Relaxed point defects in Mg2Ir2CoNi (Ama2)

Each is one defect in a periodic cell, named by the atoms that it adds and removes. Nearby atoms may have rearranged, and its site needn't be the most stable one. Unless it was free, the lattice is the bulk crystal's, which may come from another functional.

One Mg vacancy (Co8Ir16Mg15Ni8), relaxed in r2SCAN:
47
Lattice="0 -0.012 9.6488 8.318 -4.3275 -2.4068 8.318 4.3275 2.4068" pbc="T T T"
Mg 7.839 -2.788 -0.109
Ir 10.396 -1.528 0.04
Ir 4.156 0.018 0.046
Ir 12.486 0.014 0.04
Ir 8.323 0.012 0.08
Co 6.237 -0.72 1.182
Co 14.554 -0.723 1.188
Co 2.051 0.742 1.177
Co 10.416 0.731 1.2
Ir 6.253 -2.789 2.391
Mg 8.844 -1.467 2.43
Mg 11.935 -1.453 2.431
Mg 3.627 -1.448 2.436
Mg 7.801 1.439 2.426
Mg 4.678 1.459 2.415
Mg 13.023 1.451 2.427
Ir 10.406 2.8 2.416
Ir 8.302 4.284 2.439
Ni 6.234 -0.709 3.571
Ni 14.563 -0.703 3.57
Ni 2.073 0.682 3.569
Ni 10.426 0.711 3.577
Ir 10.395 -1.546 4.794
Ir 8.324 -0.002 4.817
Ir 6.24 1.534 4.805
Ir 4.161 -0.011 4.868
Ir 12.489 -0.004 4.871
Ir 16.627 -0.003 4.865
Mg 8.836 2.883 4.855
Mg 7.862 -2.822 4.953
Co 6.248 -0.731 6.005
Co 14.564 -0.727 6.006
Co 2.074 0.692 6.005
Co 10.388 0.677 6.016
Ir 6.246 -2.791 7.22
Mg 13.015 1.433 7.243
Ir 10.389 2.764 7.228
Mg 11.813 -1.459 7.252
Mg 3.629 -1.448 7.254
Mg 7.847 1.291 7.257
Mg 4.695 1.453 7.251
Ni 6.224 -0.71 8.399
Ni 14.539 -0.71 8.389
Ni 2.071 0.692 8.388
Ni 10.4 0.691 8.422
Ir 6.24 1.537 9.623
Mg 8.842 2.872 9.65
